Relaxed structures from a DFT study of Mo(PF3)6 adsorbed on Si-terminated tetragonal MoSi2(112) precovered with 15.7 Si per nm²

They can include metastable forms and reference structures, such as a clean host or a free molecule. Learned potentials proposed many of the starting structures, and made any amorphous part.

A slab (F18Mo33P6Si106), relaxed in rev-vdW-DF2 with the first 64 atoms held:
163
Lattice="12.8556 0 0 -0.0108 12.8556 0 0 0 32.5" pbc="T T F"
Si 0.033 0.033 6
Si 6.461 0.033 6
Si 3.244 3.247 6
Si 9.672 3.247 6
Si 0.028 6.461 6
Si 6.456 6.461 6
Si 3.239 9.675 6
Si 9.667 9.675 6
Si 4.03 0.817 6.673
Si 10.458 0.817 6.673
Si 0.814 4.031 6.673
Si 7.242 4.031 6.673
Si 4.025 7.245 6.673
Si 10.453 7.245 6.673
Si 0.808 10.459 6.673
Si 7.236 10.459 6.673
Mo 1.63 1.631 7.321
Mo 8.058 1.631 7.321
Mo 4.841 4.845 7.321
Mo 11.269 4.845 7.321
Mo 1.624 8.059 7.321
Mo 8.052 8.059 7.321
Mo 4.836 11.273 7.321
Mo 11.263 11.273 7.321
Si 5.657 2.445 7.968
Si 12.085 2.445 7.968
Si 2.44 5.659 7.968
Si 8.868 5.659 7.968
Si 5.652 8.873 7.968
Si 12.079 8.873 7.968
Si 2.435 12.087 7.968
Si 8.863 12.087 7.968
Si 0.015 0.015 8.641
Si 6.443 0.015 8.641
Si 3.226 3.229 8.641
Si 9.654 3.229 8.641
Si 0.01 6.443 8.641
Si 6.438 6.443 8.641
Si 3.221 9.657 8.641
Si 9.649 9.657 8.641
Mo 4.042 0.829 9.289
Mo 10.47 0.829 9.289
Mo 0.826 4.043 9.289
Mo 7.253 4.043 9.289
Mo 4.037 7.257 9.289
Mo 10.465 7.257 9.289
Mo 0.82 10.471 9.289
Mo 7.248 10.471 9.289
Si 1.642 1.643 9.937
Si 8.069 1.643 9.937
Si 4.853 4.857 9.937
Si 11.281 4.857 9.937
Si 1.636 8.071 9.937
Si 8.064 8.071 9.937
Si 4.847 11.285 9.937
Si 11.275 11.285 9.937
Si 5.639 2.427 10.609
Si 12.066 2.427 10.609
Si 2.422 5.641 10.609
Si 8.85 5.641 10.609
Si 5.633 8.855 10.609
Si 12.061 8.855 10.609
Si 2.417 12.069 10.609
Si 8.845 12.069 10.609
Mo 6.455 6.439 11.235
Mo 0.047 0.029 11.292
Mo 6.433 0.017 11.29
Mo 3.234 3.238 11.279
Mo 9.671 3.24 11.279
Mo 0.001 6.457 11.307
Mo 3.223 9.672 11.3
Mo 9.659 9.671 11.328
Si 7.29 4.026 11.818
Si 4.033 0.83 11.891
Si 10.455 0.834 11.932
Si 0.817 4.006 11.859
Si 4.042 7.251 11.874
Si 10.467 7.271 11.904
Si 7.247 10.447 11.877
Si 0.838 10.476 11.931
Si 4.76 4.847 12.52
Si 1.626 8.026 12.54
Si 8.005 7.997 12.526
Si 8.032 1.624 12.583
Si 11.262 4.818 12.626
Si 4.844 11.217 12.621
Si 11.259 11.29 12.635
Si 1.665 1.656 12.656
Mo 5.656 2.459 13.192
Mo 2.379 5.614 13.152
Mo 8.889 5.672 13.247
Mo 5.648 8.751 13.204
Mo 8.748 12.081 13.237
Mo 12.074 2.393 13.266
Mo 12.104 8.905 13.332
Mo 2.474 12.086 13.382
Si 0.066 0.06 13.834
Si 9.56 3.241 13.822
Si 6.367 0.054 13.858
Si 12.809 6.537 13.904
Si 3.288 9.57 13.865
Si 3.147 3.322 13.993
Si 9.576 9.766 13.972
Si 6.656 4.778 14.077
Si 4.494 6.695 14.345
Si 0.633 4.249 14.399
Si 4.018 0.955 14.486
Si 7.079 10.423 14.474
Si 10.357 7.307 14.562
Si 10.607 0.109 14.757
Si 7.258 7.217 14.8
Si 0.472 10.695 14.757
Si 7.435 2.5 15.074
Si 1.388 8.388 15.079
Si 8.07 0.303 15.661
Si 4.808 3.246 15.695
Si 9.613 4.775 15.725
Si 2.219 6.212 15.689
Si 4.983 9.033 15.715
Si 0.385 2.362 15.79
Si 10.839 2.515 15.786
Si 3.462 11.05 15.8
Si 1.97 0.46 15.908
Si 11.004 9.829 15.898
Si 11.744 5.799 16.17
Si 8.619 8.751 16.157
Si 5.665 12.323 16.219
Si 5.93 5.526 16.275
Si 4.169 7.042 16.848
Si 4.144 1.218 16.935
Si 0.798 4.601 16.937
Si 6.744 10.227 16.88
Si 0.483 11.75 16.931
Si 11.033 11.962 16.916
Si 7.667 4 17.007
Si 10.617 7.782 17.052
Si 1.79 9.811 17.092
Si 9.627 1.01 17.331
F 1.652 2.106 19.326
F 11.738 2.719 19.323
F 0.371 6.921 19.323
F 3.257 3.878 19.393
F 10.986 4.976 19.492
F 2.648 6.671 19.979
P 2.221 3.168 20.348
P 11.693 3.885 20.387
P 1.206 6.446 20.575
F 3.244 2.207 21.074
F 10.403 3.396 21.162
F 1.108 7.791 21.399
Mo 0.727 4.416 21.717
F 12.787 1.116 22.057
F 11.143 6.701 22.373
P 0.356 2.397 22.884
F 3.896 4.251 23.074
P 12.102 5.659 23.078
P 2.479 4.926 23.221
F 2.969 6.418 23.37
F 1.552 1.743 23.681
F 12.12 2.288 24.014
F 11.016 4.937 23.96
F 12.677 6.622 24.189
F 2.255 4.623 24.755

A slab (F18Mo33P6Si106), relaxed in rev-vdW-DF2 with the first 64 atoms held:
163
Lattice="12.8556 0 0 -0.0108 12.8556 0 0 0 32.5" pbc="T T F"
Si 0.033 0.033 6
Si 6.461 0.033 6
Si 3.244 3.247 6
Si 9.672 3.247 6
Si 0.028 6.461 6
Si 6.456 6.461 6
Si 3.239 9.675 6
Si 9.667 9.675 6
Si 4.03 0.817 6.673
Si 10.458 0.817 6.673
Si 0.814 4.031 6.673
Si 7.242 4.031 6.673
Si 4.025 7.245 6.673
Si 10.453 7.245 6.673
Si 0.808 10.459 6.673
Si 7.236 10.459 6.673
Mo 1.63 1.631 7.321
Mo 8.058 1.631 7.321
Mo 4.841 4.845 7.321
Mo 11.269 4.845 7.321
Mo 1.624 8.059 7.321
Mo 8.052 8.059 7.321
Mo 4.836 11.273 7.321
Mo 11.263 11.273 7.321
Si 5.657 2.445 7.968
Si 12.085 2.445 7.968
Si 2.44 5.659 7.968
Si 8.868 5.659 7.968
Si 5.652 8.873 7.968
Si 12.079 8.873 7.968
Si 2.435 12.087 7.968
Si 8.863 12.087 7.968
Si 0.015 0.015 8.641
Si 6.443 0.015 8.641
Si 3.226 3.229 8.641
Si 9.654 3.229 8.641
Si 0.01 6.443 8.641
Si 6.438 6.443 8.641
Si 3.221 9.657 8.641
Si 9.649 9.657 8.641
Mo 4.042 0.829 9.289
Mo 10.47 0.829 9.289
Mo 0.826 4.043 9.289
Mo 7.253 4.043 9.289
Mo 4.037 7.257 9.289
Mo 10.465 7.257 9.289
Mo 0.82 10.471 9.289
Mo 7.248 10.471 9.289
Si 1.642 1.643 9.937
Si 8.069 1.643 9.937
Si 4.853 4.857 9.937
Si 11.281 4.857 9.937
Si 1.636 8.071 9.937
Si 8.064 8.071 9.937
Si 4.847 11.285 9.937
Si 11.275 11.285 9.937
Si 5.639 2.427 10.609
Si 12.066 2.427 10.609
Si 2.422 5.641 10.609
Si 8.85 5.641 10.609
Si 5.633 8.855 10.609
Si 12.061 8.855 10.609
Si 2.417 12.069 10.609
Si 8.845 12.069 10.609
Mo 6.455 6.439 11.234
Mo 0.047 0.029 11.292
Mo 6.434 0.017 11.289
Mo 3.234 3.238 11.279
Mo 9.671 3.24 11.279
Mo 0.001 6.457 11.308
Mo 3.223 9.672 11.3
Mo 9.659 9.671 11.328
Si 7.29 4.026 11.818
Si 4.033 0.83 11.891
Si 10.456 0.834 11.932
Si 0.817 4.006 11.859
Si 4.042 7.25 11.874
Si 10.467 7.271 11.904
Si 7.247 10.447 11.877
Si 0.838 10.475 11.931
Si 4.761 4.847 12.52
Si 1.626 8.026 12.54
Si 8.005 7.997 12.525
Si 8.032 1.623 12.583
Si 11.262 4.818 12.626
Si 4.843 11.216 12.621
Si 11.259 11.29 12.635
Si 1.665 1.656 12.656
Mo 5.656 2.458 13.191
Mo 2.38 5.614 13.153
Mo 8.889 5.672 13.246
Mo 5.648 8.751 13.204
Mo 8.749 12.081 13.237
Mo 12.074 2.393 13.268
Mo 12.104 8.904 13.332
Mo 2.474 12.086 13.382
Si 0.066 0.06 13.835
Si 9.56 3.241 13.822
Si 6.368 0.054 13.856
Si 12.809 6.535 13.905
Si 3.288 9.569 13.865
Si 3.147 3.322 13.993
Si 9.576 9.766 13.972
Si 6.658 4.776 14.079
Si 4.495 6.695 14.346
Si 0.636 4.247 14.402
Si 4.02 0.954 14.484
Si 7.08 10.422 14.474
Si 10.357 7.306 14.561
Si 10.608 0.11 14.756
Si 7.256 7.216 14.798
Si 0.471 10.694 14.757
Si 7.435 2.499 15.073
Si 1.388 8.387 15.079
Si 8.07 0.302 15.661
Si 4.808 3.245 15.695
Si 9.613 4.775 15.725
Si 2.221 6.21 15.691
Si 4.983 9.032 15.715
Si 0.385 2.361 15.794
Si 10.839 2.514 15.787
Si 3.46 11.048 15.801
Si 1.972 0.459 15.909
Si 11.003 9.829 15.899
Si 11.743 5.8 16.172
Si 8.617 8.751 16.154
Si 5.666 12.32 16.216
Si 5.928 5.527 16.274
Si 4.148 1.215 16.931
Si 0.798 4.602 16.941
Si 4.169 7.042 16.851
Si 6.744 10.225 16.881
Si 0.482 11.75 16.931
Si 11.031 11.963 16.915
Si 7.665 4.001 17.005
Si 10.613 7.78 17.05
Si 1.785 9.809 17.093
Si 9.624 1.01 17.333
F 3.223 3.991 19.311
F 11.093 4.445 19.321
F 12.014 2.246 19.399
F 1.968 1.962 19.46
F 2.155 6.645 19.674
F 12.641 6.882 19.692
P 2.377 3.186 20.37
P 11.807 3.488 20.354
P 0.935 6.335 20.623
F 3.594 2.496 21.105
F 10.499 2.975 21.077
F 1.069 7.612 21.55
Mo 0.737 4.246 21.728
F 3.797 5.572 22.42
F 10.791 6.07 22.376
F 1.66 1.142 22.894
F 12.149 1.338 22.88
P 0.561 2.268 23.013
P 2.524 4.939 23.111
P 11.936 5.242 23.086
F 3.276 3.872 23.999
F 11.01 4.328 23.979
F 2.318 6.035 24.222
F 12.312 6.304 24.186
F 0.563 2.4 24.586

A slab (F18Mo33P6Si106), relaxed in rev-vdW-DF2 with the first 64 atoms held:
163
Lattice="12.8556 0 0 -0.0108 12.8556 0 0 0 32.5" pbc="T T F"
Si 0.033 0.033 6
Si 6.461 0.033 6
Si 3.244 3.247 6
Si 9.672 3.247 6
Si 0.028 6.461 6
Si 6.456 6.461 6
Si 3.239 9.675 6
Si 9.667 9.675 6
Si 4.03 0.817 6.673
Si 10.458 0.817 6.673
Si 0.814 4.031 6.673
Si 7.242 4.031 6.673
Si 4.025 7.245 6.673
Si 10.453 7.245 6.673
Si 0.808 10.459 6.673
Si 7.236 10.459 6.673
Mo 1.63 1.631 7.321
Mo 8.058 1.631 7.321
Mo 4.841 4.845 7.321
Mo 11.269 4.845 7.321
Mo 1.624 8.059 7.321
Mo 8.052 8.059 7.321
Mo 4.836 11.273 7.321
Mo 11.263 11.273 7.321
Si 5.657 2.445 7.968
Si 12.085 2.445 7.968
Si 2.44 5.659 7.968
Si 8.868 5.659 7.968
Si 5.652 8.873 7.968
Si 12.079 8.873 7.968
Si 2.435 12.087 7.968
Si 8.863 12.087 7.968
Si 0.015 0.015 8.641
Si 6.443 0.015 8.641
Si 3.226 3.229 8.641
Si 9.654 3.229 8.641
Si 0.01 6.443 8.641
Si 6.438 6.443 8.641
Si 3.221 9.657 8.641
Si 9.649 9.657 8.641
Mo 4.042 0.829 9.289
Mo 10.47 0.829 9.289
Mo 0.826 4.043 9.289
Mo 7.253 4.043 9.289
Mo 4.037 7.257 9.289
Mo 10.465 7.257 9.289
Mo 0.82 10.471 9.289
Mo 7.248 10.471 9.289
Si 1.642 1.643 9.937
Si 8.069 1.643 9.937
Si 4.853 4.857 9.937
Si 11.281 4.857 9.937
Si 1.636 8.071 9.937
Si 8.064 8.071 9.937
Si 4.847 11.285 9.937
Si 11.275 11.285 9.937
Si 5.639 2.427 10.609
Si 12.066 2.427 10.609
Si 2.422 5.641 10.609
Si 8.85 5.641 10.609
Si 5.633 8.855 10.609
Si 12.061 8.855 10.609
Si 2.417 12.069 10.609
Si 8.845 12.069 10.609
Mo 6.455 6.438 11.234
Mo 0.047 0.029 11.292
Mo 6.434 0.017 11.289
Mo 3.234 3.237 11.279
Mo 9.671 3.24 11.279
Mo 0.001 6.457 11.308
Mo 3.223 9.672 11.3
Mo 9.659 9.671 11.328
Si 7.29 4.026 11.818
Si 4.033 0.83 11.891
Si 10.456 0.834 11.932
Si 0.817 4.006 11.859
Si 4.042 7.25 11.874
Si 10.467 7.271 11.905
Si 7.247 10.447 11.877
Si 0.838 10.475 11.931
Si 4.761 4.847 12.519
Si 1.627 8.026 12.54
Si 8.005 7.997 12.526
Si 8.032 1.623 12.584
Si 11.262 4.818 12.626
Si 4.844 11.216 12.621
Si 11.259 11.29 12.635
Si 1.665 1.655 12.655
Mo 5.656 2.458 13.191
Mo 2.38 5.613 13.152
Mo 8.89 5.671 13.247
Mo 5.649 8.75 13.204
Mo 8.749 12.08 13.237
Mo 12.075 2.393 13.266
Mo 12.104 8.905 13.332
Mo 2.474 12.086 13.381
Si 0.066 0.06 13.834
Si 9.56 3.24 13.823
Si 6.368 0.053 13.857
Si 12.809 6.536 13.904
Si 3.288 9.569 13.864
Si 3.148 3.322 13.993
Si 9.577 9.765 13.971
Si 6.656 4.778 14.077
Si 4.496 6.694 14.344
Si 0.633 4.249 14.4
Si 4.018 0.954 14.485
Si 7.081 10.421 14.474
Si 10.358 7.306 14.562
Si 10.607 0.106 14.759
Si 7.258 7.216 14.799
Si 0.473 10.695 14.757
Si 7.436 2.499 15.075
Si 1.389 8.387 15.079
Si 8.07 0.302 15.66
Si 4.809 3.244 15.695
Si 9.616 4.774 15.726
Si 2.219 6.21 15.689
Si 4.984 9.032 15.715
Si 0.385 2.36 15.788
Si 10.839 2.512 15.786
Si 3.462 11.048 15.8
Si 1.971 0.458 15.908
Si 11.005 9.83 15.899
Si 11.747 5.798 16.171
Si 8.621 8.748 16.157
Si 5.667 12.32 16.218
Si 5.931 5.523 16.276
Si 4.17 7.04 16.846
Si 4.146 1.214 16.933
Si 0.8 4.597 16.938
Si 6.745 10.224 16.88
Si 0.484 11.747 16.932
Si 11.034 11.962 16.917
Si 7.669 3.999 17.009
Si 10.621 7.782 17.052
Si 1.79 9.808 17.094
Si 9.625 1.008 17.332
F 1.615 2.039 19.283
F 11.723 2.696 19.319
F 3.271 3.762 19.385
F 0.408 6.877 19.365
F 11.01 4.962 19.516
F 2.696 6.554 19.951
P 2.214 3.064 20.326
P 11.705 3.85 20.397
P 1.265 6.362 20.586
F 3.205 2.059 21.035
F 10.411 3.374 21.175
F 1.23 7.698 21.429
Mo 0.758 4.331 21.716
F 12.835 1.027 22.014
F 11.213 6.645 22.413
P 0.352 2.308 22.864
F 3.915 4.032 23.077
P 12.176 5.596 23.102
P 2.536 4.786 23.208
F 3.108 6.253 23.322
F 1.513 1.661 23.716
F 12.063 2.187 23.939
F 11.103 4.893 24.014
F 12.788 6.559 24.194
F 2.299 4.531 24.748

A slab (F18Mo33P6Si106), relaxed in rev-vdW-DF2 with the first 64 atoms held:
163
Lattice="12.8556 0 0 -0.0108 12.8556 0 0 0 32.5" pbc="T T F"
Si 0.033 0.033 6
Si 6.461 0.033 6
Si 3.244 3.247 6
Si 9.672 3.247 6
Si 0.028 6.461 6
Si 6.456 6.461 6
Si 3.239 9.675 6
Si 9.667 9.675 6
Si 4.03 0.817 6.673
Si 10.458 0.817 6.673
Si 0.814 4.031 6.673
Si 7.242 4.031 6.673
Si 4.025 7.245 6.673
Si 10.453 7.245 6.673
Si 0.808 10.459 6.673
Si 7.236 10.459 6.673
Mo 1.63 1.631 7.321
Mo 8.058 1.631 7.321
Mo 4.841 4.845 7.321
Mo 11.269 4.845 7.321
Mo 1.624 8.059 7.321
Mo 8.052 8.059 7.321
Mo 4.836 11.273 7.321
Mo 11.263 11.273 7.321
Si 5.657 2.445 7.968
Si 12.085 2.445 7.968
Si 2.44 5.659 7.968
Si 8.868 5.659 7.968
Si 5.652 8.873 7.968
Si 12.079 8.873 7.968
Si 2.435 12.087 7.968
Si 8.863 12.087 7.968
Si 0.015 0.015 8.641
Si 6.443 0.015 8.641
Si 3.226 3.229 8.641
Si 9.654 3.229 8.641
Si 0.01 6.443 8.641
Si 6.438 6.443 8.641
Si 3.221 9.657 8.641
Si 9.649 9.657 8.641
Mo 4.042 0.829 9.289
Mo 10.47 0.829 9.289
Mo 0.826 4.043 9.289
Mo 7.253 4.043 9.289
Mo 4.037 7.257 9.289
Mo 10.465 7.257 9.289
Mo 0.82 10.471 9.289
Mo 7.248 10.471 9.289
Si 1.642 1.643 9.937
Si 8.069 1.643 9.937
Si 4.853 4.857 9.937
Si 11.281 4.857 9.937
Si 1.636 8.071 9.937
Si 8.064 8.071 9.937
Si 4.847 11.285 9.937
Si 11.275 11.285 9.937
Si 5.639 2.427 10.609
Si 12.066 2.427 10.609
Si 2.422 5.641 10.609
Si 8.85 5.641 10.609
Si 5.633 8.855 10.609
Si 12.061 8.855 10.609
Si 2.417 12.069 10.609
Si 8.845 12.069 10.609
Mo 6.455 6.438 11.235
Mo 0.047 0.029 11.292
Mo 6.434 0.017 11.289
Mo 3.234 3.237 11.279
Mo 9.671 3.24 11.279
Mo 0.001 6.457 11.307
Mo 3.223 9.672 11.3
Mo 9.659 9.671 11.328
Si 7.29 4.026 11.817
Si 4.033 0.83 11.891
Si 10.456 0.834 11.932
Si 0.817 4.006 11.859
Si 4.042 7.25 11.874
Si 10.467 7.271 11.904
Si 7.247 10.447 11.877
Si 0.838 10.475 11.93
Si 4.76 4.848 12.519
Si 1.626 8.026 12.54
Si 8.005 7.997 12.526
Si 8.032 1.623 12.583
Si 11.262 4.818 12.626
Si 4.844 11.216 12.621
Si 11.259 11.29 12.635
Si 1.665 1.656 12.656
Mo 5.656 2.459 13.191
Mo 2.379 5.614 13.153
Mo 8.889 5.672 13.246
Mo 5.648 8.751 13.204
Mo 8.748 12.081 13.237
Mo 12.074 2.392 13.267
Mo 12.104 8.905 13.332
Mo 2.475 12.085 13.382
Si 0.067 0.06 13.834
Si 9.56 3.241 13.823
Si 6.367 0.055 13.858
Si 12.809 6.535 13.903
Si 3.289 9.569 13.865
Si 3.147 3.322 13.994
Si 9.576 9.765 13.972
Si 6.656 4.779 14.076
Si 4.494 6.695 14.345
Si 0.633 4.248 14.401
Si 4.018 0.955 14.485
Si 7.079 10.423 14.474
Si 10.36 7.304 14.562
Si 10.609 0.108 14.756
Si 7.258 7.217 14.8
Si 0.474 10.694 14.756
Si 7.435 2.5 15.074
Si 1.389 8.386 15.08
Si 8.071 0.304 15.661
Si 4.811 3.245 15.694
Si 9.613 4.775 15.724
Si 2.219 6.209 15.69
Si 4.984 9.032 15.716
Si 0.386 2.359 15.789
Si 10.84 2.513 15.786
Si 3.463 11.048 15.801
Si 1.972 0.457 15.909
Si 11.006 9.827 15.898
Si 11.744 5.796 16.172
Si 8.62 8.75 16.157
Si 5.667 12.321 16.218
Si 5.929 5.527 16.274
Si 4.168 7.042 16.849
Si 4.147 1.216 16.933
Si 0.799 4.598 16.937
Si 6.746 10.226 16.881
Si 0.485 11.745 16.93
Si 11.035 11.962 16.912
Si 7.666 4.001 17.006
Si 10.617 7.78 17.052
Si 1.791 9.806 17.093
Si 9.627 1.008 17.333
F 11.869 2.594 19.335
F 3.267 3.963 19.335
F 1.793 2.079 19.372
F 0.321 6.891 19.369
F 11.048 4.829 19.477
F 2.606 6.72 20.022
P 2.324 3.204 20.348
P 11.775 3.765 20.389
P 1.173 6.431 20.616
F 3.444 2.342 21.051
F 10.491 3.244 21.151
F 1.024 7.759 21.458
Mo 0.781 4.37 21.734
F 12.613 1.136 22.243
F 11.165 6.608 22.449
P 0.503 2.351 22.928
F 4.013 4.554 22.922
P 12.088 5.507 23.11
P 2.518 4.954 23.227
F 1.787 1.567 23.405
F 2.772 6.474 23.563
F 10.955 4.706 23.856
F 12.585 2.332 24.302
F 12.59 6.362 24.339
F 2.451 4.42 24.712

A slab (F18Mo33P6Si106), relaxed in rev-vdW-DF2 with the first 64 atoms held:
163
Lattice="12.8556 0 0 -0.0108 12.8556 0 0 0 32.5" pbc="T T F"
Si 0.033 0.033 6
Si 6.461 0.033 6
Si 3.244 3.247 6
Si 9.672 3.247 6
Si 0.028 6.461 6
Si 6.456 6.461 6
Si 3.239 9.675 6
Si 9.667 9.675 6
Si 4.03 0.817 6.673
Si 10.458 0.817 6.673
Si 0.814 4.031 6.673
Si 7.242 4.031 6.673
Si 4.025 7.245 6.673
Si 10.453 7.245 6.673
Si 0.808 10.459 6.673
Si 7.236 10.459 6.673
Mo 1.63 1.631 7.321
Mo 8.058 1.631 7.321
Mo 4.841 4.845 7.321
Mo 11.269 4.845 7.321
Mo 1.624 8.059 7.321
Mo 8.052 8.059 7.321
Mo 4.836 11.273 7.321
Mo 11.263 11.273 7.321
Si 5.657 2.445 7.968
Si 12.085 2.445 7.968
Si 2.44 5.659 7.968
Si 8.868 5.659 7.968
Si 5.652 8.873 7.968
Si 12.079 8.873 7.968
Si 2.435 12.087 7.968
Si 8.863 12.087 7.968
Si 0.015 0.015 8.641
Si 6.443 0.015 8.641
Si 3.226 3.229 8.641
Si 9.654 3.229 8.641
Si 0.01 6.443 8.641
Si 6.438 6.443 8.641
Si 3.221 9.657 8.641
Si 9.649 9.657 8.641
Mo 4.042 0.829 9.289
Mo 10.47 0.829 9.289
Mo 0.826 4.043 9.289
Mo 7.253 4.043 9.289
Mo 4.037 7.257 9.289
Mo 10.465 7.257 9.289
Mo 0.82 10.471 9.289
Mo 7.248 10.471 9.289
Si 1.642 1.643 9.937
Si 8.069 1.643 9.937
Si 4.853 4.857 9.937
Si 11.281 4.857 9.937
Si 1.636 8.071 9.937
Si 8.064 8.071 9.937
Si 4.847 11.285 9.937
Si 11.275 11.285 9.937
Si 5.639 2.427 10.609
Si 12.066 2.427 10.609
Si 2.422 5.641 10.609
Si 8.85 5.641 10.609
Si 5.633 8.855 10.609
Si 12.061 8.855 10.609
Si 2.417 12.069 10.609
Si 8.845 12.069 10.609
Mo 6.452 6.436 11.245
Mo 0.024 0.008 11.273
Mo 6.434 0.028 11.29
Mo 3.225 3.232 11.304
Mo 9.665 3.251 11.269
Mo 0.013 6.452 11.316
Mo 3.233 9.664 11.301
Mo 9.657 9.672 11.335
Si 7.305 4.012 11.816
Si 4.054 0.827 11.933
Si 10.467 0.843 11.885
Si 0.815 4.026 11.892
Si 4.035 7.267 11.887
Si 10.486 7.286 11.934
Si 0.864 10.455 11.881
Si 7.251 10.453 11.874
Si 1.589 1.593 12.521
Si 4.721 4.879 12.503
Si 8.016 8.001 12.525
Si 11.198 11.32 12.546
Si 8.035 1.64 12.57
Si 1.602 8.025 12.574
Si 4.864 11.229 12.629
Si 11.29 4.817 12.654
Mo 12.037 2.36 13.217
Mo 5.671 2.472 13.221
Mo 2.366 5.647 13.228
Mo 5.665 8.766 13.194
Mo 8.768 12.111 13.202
Mo 8.917 5.698 13.267
Mo 12.126 8.9 13.338
Mo 2.47 12.051 13.325
Si 9.639 3.274 13.841
Si 6.381 0.105 13.897
Si 3.295 9.568 13.853
Si 3.201 3.369 13.999
Si 6.607 4.901 13.963
Si 12.823 6.413 13.968
Si 9.588 9.852 14.009
Si 0.189 11.21 14.192
Si 10.736 0.461 14.442
Si 4.482 6.741 14.36
Si 0.685 4.006 14.466
Si 7.052 10.526 14.454
Si 3.718 1.076 14.553
Si 10.477 7.262 14.62
Si 0.71 0.797 14.674
Si 7.274 7.251 14.793
Si 7.513 2.549 15.1
Si 1.326 8.699 15.114
Si 8.336 0.384 15.545
Si 3.791 11.259 15.591
Si 4.949 3.371 15.66
Si 5.044 9.098 15.722
Si 11.258 9.826 15.681
Si 11.22 2.805 15.79
Si 9.598 4.766 15.789
Si 2.122 6.528 15.782
Si 8.619 8.814 16.038
Si 5.995 5.582 16.28
Si 5.769 12.458 16.282
Si 11.561 5.998 16.446
Si 1.685 10.815 16.356
Si 11.834 12.071 16.393
Si 1.685 1.337 16.84
Si 0.528 3.48 16.757
Si 4.229 7.108 16.806
Si 10.206 0.881 16.918
Si 4.17 1.424 16.886
Si 6.814 10.301 16.859
Si 7.68 3.995 17.087
Si 10.56 8.051 17.133
Si 0.75 5.686 17.619
Si 0.738 12.25 17.926
F 3.436 5.135 19.485
F 2.617 8.04 19.639
F 0.269 8.416 19.863
F 2.064 3.286 20.105
F 11.307 6.196 20.232
F 12.092 3.943 20.266
P 1.483 7.903 20.73
P 2.675 4.588 20.758
P 12.15 5.242 21.165
F 3.927 3.902 21.439
F 1.772 9.271 21.478
Mo 1.335 5.992 22.139
F 4.585 7.005 22.139
F 10.977 4.854 22.15
F 11.796 8.286 22.955
P 3.363 6.721 23.104
P 0.002 7.297 23.586
F 2.252 3.048 23.677
P 1.234 4.253 23.738
F 12.773 3.404 23.918
F 3.434 8.062 23.927
F 4.123 5.796 24.133
F 11.888 6.568 24.597
F 0.651 8.306 24.606
F 1.451 4.633 25.255
